Relaxed structures from a DFT study of Mo on Si's site in SiC (P63mc); 4H polytype, quasi-cubic (k) Si site, neutral

They can include metastable forms, forms that only their symmetry keeps from distorting, and reference structures, such as a clean host or a free molecule. Many lattices were held, and may come from another functional.

A supercell with the defect (36 C, 1 Mo and 35 Si atoms, net moment 2 μB), relaxed in r2SCAN:
72
Lattice="9.228 0 0 4.614 7.9917 0 0 0 10.0714" pbc="T T T"
Si 3.101 0 0.007
Si 6.128 0 0.007
Si 1.55 2.685 0.007
Si 4.614 2.664 0.001
Si 7.677 2.685 0.007
Si 3.064 5.306 0.007
Si 6.164 5.307 0.007
C 4.614 2.664 1.887
C 7.691 2.665 1.893
C 10.765 2.664 1.893
C 6.153 5.329 1.893
C 9.228 5.328 1.885
C 12.302 5.328 1.893
C 7.69 7.99 1.893
C 10.766 7.99 1.893
C 0 0 1.993
Si 3.076 1.776 2.52
Si 6.152 1.776 2.52
Si 9.228 1.781 2.541
Si 4.614 4.44 2.52
Si 7.691 4.441 2.52
Si 10.764 4.44 2.52
Si 6.156 7.101 2.541
Si 9.228 7.102 2.52
Si 12.3 7.101 2.541
C 3.076 1.776 4.413
C 6.152 1.776 4.413
C 9.228 1.783 4.434
C 4.614 4.44 4.413
C 7.693 4.441 4.407
C 10.763 4.441 4.407
C 6.158 7.1 4.434
C 9.228 7.1 4.407
C 12.298 7.1 4.434
Si 0 0 5.048
Si 4.614 2.664 5.038
Si 7.689 2.671 5.034
Si 10.767 2.67 5.035
Si 6.157 5.323 5.035
Si 9.228 5.328 5.035
Si 12.299 5.323 5.034
Si 7.697 7.989 5.034
Si 10.76 7.989 5.035
C 4.614 2.664 6.929
C 7.688 2.675 6.912
C 10.768 2.674 6.913
C 6.16 5.32 6.913
C 9.228 5.328 6.923
C 12.296 5.32 6.912
C 7.7 7.988 6.912
C 10.756 7.988 6.913
C 0 0 6.964
Si 1.57 0.906 7.533
Si 7.659 0.906 7.534
Si 4.614 6.179 7.533
Si 4.614 0.886 7.557
Si 3.075 3.553 7.557
Si 6.153 3.552 7.557
Si 9.228 3.551 7.551
Si 7.689 6.216 7.551
Si 10.766 6.216 7.551
C 4.614 0.887 9.45
C 1.672 0.965 9.395
C 7.557 0.966 9.395
C 3.075 3.552 9.45
C 6.153 3.552 9.45
C 9.228 3.551 9.447
C 4.613 6.061 9.395
C 7.689 6.216 9.447
C 10.767 6.216 9.447
Mo 0 0 9.997
Si 9.228 5.328 10.07

A supercell with the defect (128 C, 1 Mo and 127 Si atoms, net moment 2 μB), relaxed in r2SCAN:
256
Lattice="12.304 0 0 6.152 10.6556 0 0 0 20.1428" pbc="T T T"
Si 3.113 -0.001 0.006
Si 9.192 -0.001 0.005
Si 1.557 2.696 0.005
Si 4.617 2.665 -0.001
Si 7.687 2.665 -0.001
Si 10.743 2.693 0.003
Si 6.152 5.324 -0.001
Si 9.228 5.328 0.002
Si 12.303 5.329 0
Si 15.378 5.329 0.003
Si 4.596 7.96 0.004
Si 7.704 7.957 0.003
Si 10.767 7.989 0
Si 13.838 7.989 0
Si 12.304 10.652 0.003
C 1.539 2.668 1.892
C 4.614 2.664 1.887
C 7.69 2.663 1.887
C 10.764 2.667 1.891
C 6.152 5.328 1.887
C 9.229 5.328 1.89
C 12.304 5.328 1.889
C 15.379 5.329 1.891
C 7.692 7.989 1.891
C 10.766 7.991 1.889
C 13.841 7.991 1.889
C 16.915 7.989 1.892
C 9.232 10.654 1.892
C 12.304 10.654 1.891
C 15.376 10.654 1.892
C 0 0 1.984
Si 3.077 1.777 2.521
Si 6.153 1.776 2.519
Si 9.229 1.776 2.521
Si 12.305 1.785 2.536
Si 4.615 4.441 2.519
Si 7.691 4.441 2.519
Si 10.766 4.442 2.523
Si 13.843 4.443 2.524
Si 6.153 7.105 2.52
Si 9.23 7.103 2.523
Si 12.305 7.104 2.52
Si 15.379 7.103 2.524
Si 7.698 9.764 2.536
Si 10.769 9.767 2.524
Si 13.841 9.767 2.524
Si 16.912 9.764 2.536
C 3.077 1.777 4.415
C 6.154 1.778 4.413
C 9.231 1.777 4.415
C 12.306 1.787 4.429
C 4.616 4.442 4.413
C 7.692 4.442 4.413
C 10.768 4.443 4.416
C 13.844 4.443 4.416
C 6.154 7.106 4.415
C 9.231 7.104 4.416
C 12.306 7.105 4.414
C 15.381 7.104 4.416
C 7.7 9.764 4.429
C 10.77 9.769 4.416
C 13.843 9.769 4.416
C 16.912 9.765 4.429
Si 0.001 0.001 5.037
Si 3.08 0 5.043
Si 6.153 0.001 5.038
Si 9.227 0 5.043
Si 1.54 2.667 5.043
Si 4.615 2.665 5.037
Si 7.691 2.665 5.037
Si 10.766 2.667 5.043
Si 3.077 5.329 5.038
Si 6.153 5.329 5.037
Si 9.229 5.328 5.038
Si 12.305 5.329 5.039
Si 4.613 7.991 5.043
Si 7.693 7.99 5.043
Si 10.767 7.992 5.039
Si 13.843 7.992 5.039
C 0 0 6.926
C 3.078 0.001 6.929
C 6.152 0.001 6.926
C 9.227 0.001 6.929
C 1.54 2.665 6.929
C 4.615 2.664 6.925
C 7.69 2.664 6.925
C 10.765 2.665 6.929
C 3.077 5.328 6.926
C 6.152 5.328 6.925
C 9.228 5.328 6.925
C 12.304 5.328 6.925
C 4.614 7.99 6.929
C 7.69 7.99 6.929
C 10.766 7.992 6.925
C 13.842 7.992 6.925
Si 1.537 0.887 7.556
Si 4.614 0.888 7.557
Si 7.689 0.888 7.557
Si 10.765 0.887 7.556
Si 3.076 3.551 7.557
Si 6.151 3.551 7.555
Si 9.227 3.551 7.557
Si 12.303 3.551 7.556
Si 4.614 6.214 7.557
Si 7.689 6.214 7.557
Si 10.765 6.215 7.555
Si 13.842 6.215 7.555
Si 6.151 8.879 7.556
Si 9.227 8.879 7.556
Si 12.303 8.879 7.555
Si 15.379 8.879 7.556
C 1.536 0.886 9.45
C 4.612 0.887 9.449
C 7.688 0.887 9.449
C 10.764 0.886 9.45
C 3.074 3.55 9.449
C 9.226 3.55 9.449
C 6.15 3.55 9.448
C 12.302 3.55 9.449
C 4.613 6.214 9.449
C 7.688 6.214 9.449
C 10.764 6.214 9.447
C 13.84 6.214 9.447
C 6.15 8.878 9.45
C 9.226 8.878 9.449
C 12.302 8.878 9.447
C 15.378 8.878 9.449
Si -0.001 -0.001 10.072
Si 3.075 -0.001 10.072
Si 6.151 0 10.071
Si 9.227 -0.001 10.072
Si 1.537 2.663 10.072
Si 4.614 2.663 10.072
Si 7.689 2.663 10.072
Si 10.765 2.663 10.072
Si 3.075 5.327 10.071
Si 6.151 5.326 10.072
Si 9.227 5.327 10.071
Si 12.303 5.327 10.07
Si 4.613 7.991 10.072
Si 7.689 7.991 10.072
Si 10.765 7.991 10.07
Si 13.841 7.991 10.069
C 0 0 11.959
C 3.075 -0.001 11.959
C 6.152 0 11.957
C 9.228 -0.001 11.959
C 1.537 2.663 11.959
C 4.614 2.664 11.958
C 7.689 2.664 11.958
C 10.766 2.663 11.959
C 3.076 5.327 11.957
C 6.152 5.327 11.958
C 9.227 5.327 11.957
C 12.304 5.328 11.956
C 4.614 7.992 11.959
C 7.69 7.992 11.959
C 10.766 7.991 11.956
C 13.841 7.991 11.955
Si 3.078 1.777 12.588
Si 6.153 1.776 12.589
Si 9.228 1.777 12.588
Si 12.305 1.775 12.59
Si 4.615 4.44 12.589
Si 7.691 4.44 12.589
Si 10.767 4.442 12.586
Si 13.842 4.442 12.585
Si 6.153 7.103 12.588
Si 9.23 7.104 12.586
Si 12.305 7.104 12.587
Si 15.379 7.104 12.585
Si 7.689 9.769 12.59
Si 10.768 9.767 12.585
Si 13.842 9.767 12.585
Si 16.92 9.769 12.59
C 3.079 1.778 14.48
C 6.154 1.777 14.482
C 9.229 1.778 14.48
C 12.306 1.776 14.487
C 4.616 4.442 14.482
C 7.692 4.442 14.482
C 10.769 4.444 14.477
C 13.843 4.445 14.476
C 6.154 7.105 14.48
C 9.233 7.104 14.477
C 12.306 7.105 14.48
C 15.379 7.105 14.476
C 7.691 9.77 14.487
C 10.77 9.767 14.476
C 13.842 9.767 14.476
C 16.922 9.77 14.486
Si 0.001 0.001 15.118
Si 3.083 -0.001 15.097
Si 6.153 -0.001 15.102
Si 4.615 2.665 15.106
Si 7.691 2.665 15.106
Si 10.766 2.67 15.098
Si 13.844 2.671 15.098
Si 3.076 5.33 15.102
Si 6.153 5.329 15.106
Si 9.23 5.329 15.103
Si 12.305 5.33 15.103
Si 7.695 7.989 15.098
Si 10.768 7.992 15.103
Si 13.842 7.992 15.103
Si 16.915 7.989 15.098
Si 15.376 10.654 15.098
C 0.001 0.001 17.036
C 4.614 2.664 16.994
C 7.69 2.664 16.995
C 10.764 2.676 16.98
C 13.845 2.677 16.978
C 6.152 5.328 16.995
C 9.23 5.329 16.989
C 12.304 5.329 16.992
C 15.378 5.329 16.989
C 7.699 7.984 16.98
C 10.767 7.991 16.991
C 13.841 7.991 16.991
C 16.908 7.984 16.979
C 9.24 10.651 16.978
C 12.305 10.653 16.989
C 15.369 10.651 16.978
Si 1.573 0.908 17.602
Si 4.619 0.886 17.622
Si 7.684 0.886 17.623
Si 10.73 0.907 17.604
Si 3.077 3.557 17.623
Si 6.151 3.551 17.626
Si 9.226 3.556 17.624
Si 12.303 3.552 17.62
Si 4.61 6.212 17.623
Si 7.693 6.211 17.624
Si 10.766 6.215 17.623
Si 13.841 6.215 17.623
Si 6.151 8.839 17.605
Si 9.228 8.879 17.62
Si 12.303 8.878 17.623
Si 15.378 8.878 17.62
C 4.636 0.887 19.517
C 7.667 0.888 19.517
C 1.681 0.97 19.465
C 10.622 0.966 19.466
C 3.087 3.57 19.517
C 6.151 3.551 19.518
C 9.216 3.569 19.518
C 12.302 3.55 19.517
C 4.602 6.195 19.517
C 7.699 6.196 19.518
C 10.765 6.214 19.518
C 13.839 6.214 19.518
C 6.149 8.716 19.466
C 9.226 8.877 19.517
C 12.302 8.877 19.518
C 15.376 8.876 19.517
Mo 0.004 0.003 20.058

A supercell with the defect (36 C, 1 Mo and 35 Si atoms, net moment 2 μB), relaxed in HSE06 with r2SCAN's correction to the forces for the k-mesh:
72
Lattice="9.2062 0 0 4.6031 7.9728 0 0 0 10.0483" pbc="T T T"
Si 4.6 2.655 -0.001
Si 7.656 2.677 0.006
Si 10.75 2.677 0.006
Si 6.146 5.292 0.006
Si 12.259 5.292 0.006
Si 7.694 7.97 0.006
Si 10.714 7.971 0.006
C 4.603 2.657 1.882
C 7.673 2.658 1.888
C 10.739 2.658 1.888
C 6.139 5.315 1.888
C 9.206 5.314 1.879
C 12.273 5.315 1.888
C 7.672 7.97 1.888
C 10.741 7.971 1.888
C 0 -0.001 1.979
Si 3.072 1.773 2.513
Si 6.14 1.774 2.513
Si 9.209 1.778 2.533
Si 4.606 4.431 2.513
Si 7.676 4.432 2.513
Si 10.742 4.432 2.513
Si 6.144 7.086 2.533
Si 9.209 7.087 2.513
Si 12.274 7.087 2.533
C 3.075 1.778 4.401
C 6.144 1.778 4.401
C 9.213 1.784 4.422
C 4.61 4.435 4.401
C 7.681 4.437 4.396
C 10.744 4.437 4.396
C 6.15 7.089 4.422
C 9.213 7.089 4.396
C 12.276 7.09 4.422
Si 0.003 0.003 5.035
Si 3.079 0.001 5.021
Si 6.134 0.001 5.021
Si 4.606 2.661 5.025
Si 7.674 2.668 5.021
Si 10.745 2.667 5.021
Si 6.146 5.314 5.021
Si 9.209 5.318 5.022
Si 12.273 5.314 5.021
C 0.001 0 6.947
C 4.604 2.657 6.912
C 7.671 2.669 6.895
C 10.744 2.668 6.896
C 6.147 5.308 6.896
C 9.207 5.315 6.906
C 12.267 5.308 6.895
C 7.684 7.969 6.895
C 10.731 7.969 6.896
Si 1.565 0.902 7.514
Si 4.601 0.882 7.539
Si 7.638 0.902 7.514
Si 3.066 3.542 7.539
Si 6.137 3.542 7.539
Si 9.205 3.54 7.533
Si 4.601 6.162 7.514
Si 7.67 6.199 7.533
Si 10.739 6.199 7.533
C 4.597 0.88 9.427
C 1.659 0.956 9.373
C 7.536 0.956 9.373
C 3.062 3.539 9.427
C 6.132 3.539 9.427
C 9.2 3.537 9.424
C 4.597 6.045 9.373
C 7.665 6.196 9.424
C 10.735 6.196 9.424
Si 9.203 5.313 10.045
Mo 4.601 7.971 9.964

A supercell with the defect (36 C, 1 Mo and 35 Si atoms, net moment 2 μB), relaxed in PBEsol with r2SCAN's correction to the forces for the k-mesh:
72
Lattice="9.2371 0 0 4.6185 7.9995 0 0 0 10.0796" pbc="T T T"
Si 4.615 2.664 0
Si 7.684 2.687 0.01
Si 10.784 2.686 0.01
Si 6.168 5.311 0.01
Si 12.298 5.31 0.011
Si 7.72 7.995 0.011
Si 10.75 7.994 0.009
C 1.539 2.667 1.896
C 4.619 2.666 1.888
C 7.699 2.667 1.896
C 6.16 5.332 1.895
C 9.238 5.332 1.886
C 12.315 5.332 1.896
C 7.7 7.997 1.896
C 10.777 7.997 1.895
C 4.62 7.999 1.959
Si 3.083 1.779 2.521
Si 6.161 1.78 2.521
Si 9.241 1.782 2.534
Si 4.621 4.445 2.521
Si 7.702 4.447 2.523
Si 10.777 4.447 2.523
Si 6.163 7.111 2.534
Si 9.241 7.11 2.523
Si 12.317 7.111 2.534
C 3.086 1.784 4.416
C 6.165 1.784 4.416
C 9.244 1.789 4.432
C 4.625 4.45 4.416
C 7.707 4.453 4.411
C 10.78 4.452 4.411
C 6.169 7.114 4.432
C 9.244 7.113 4.411
C 12.319 7.115 4.432
Si 0.003 0.004 5.05
Si 3.088 0.002 5.036
Si 6.156 0.002 5.036
Si 4.622 2.67 5.041
Si 7.7 2.677 5.036
Si 10.781 2.676 5.037
Si 6.166 5.333 5.036
Si 9.241 5.337 5.041
Si 12.315 5.333 5.036
C 4.62 2.666 6.934
C 7.697 2.677 6.917
C 10.779 2.677 6.918
C 6.167 5.326 6.918
C 9.238 5.333 6.929
C 12.308 5.326 6.917
C 7.709 7.995 6.917
C 10.768 7.995 6.918
C 0.001 0 6.969
Si 1.569 0.904 7.539
Si 7.665 0.905 7.538
Si 4.616 6.184 7.538
Si 4.617 0.885 7.562
Si 3.076 3.554 7.563
Si 6.158 3.554 7.563
Si 9.236 3.552 7.557
Si 7.695 6.22 7.558
Si 10.776 6.22 7.557
C 1.662 0.957 9.407
C 7.563 0.957 9.405
C 4.611 6.068 9.406
C 4.613 0.882 9.456
C 9.231 3.549 9.455
C 3.071 3.551 9.456
C 6.152 3.55 9.456
C 7.69 6.217 9.455
C 10.771 6.217 9.454
Mo 13.852 7.996 9.975
Si 9.234 5.331 10.078
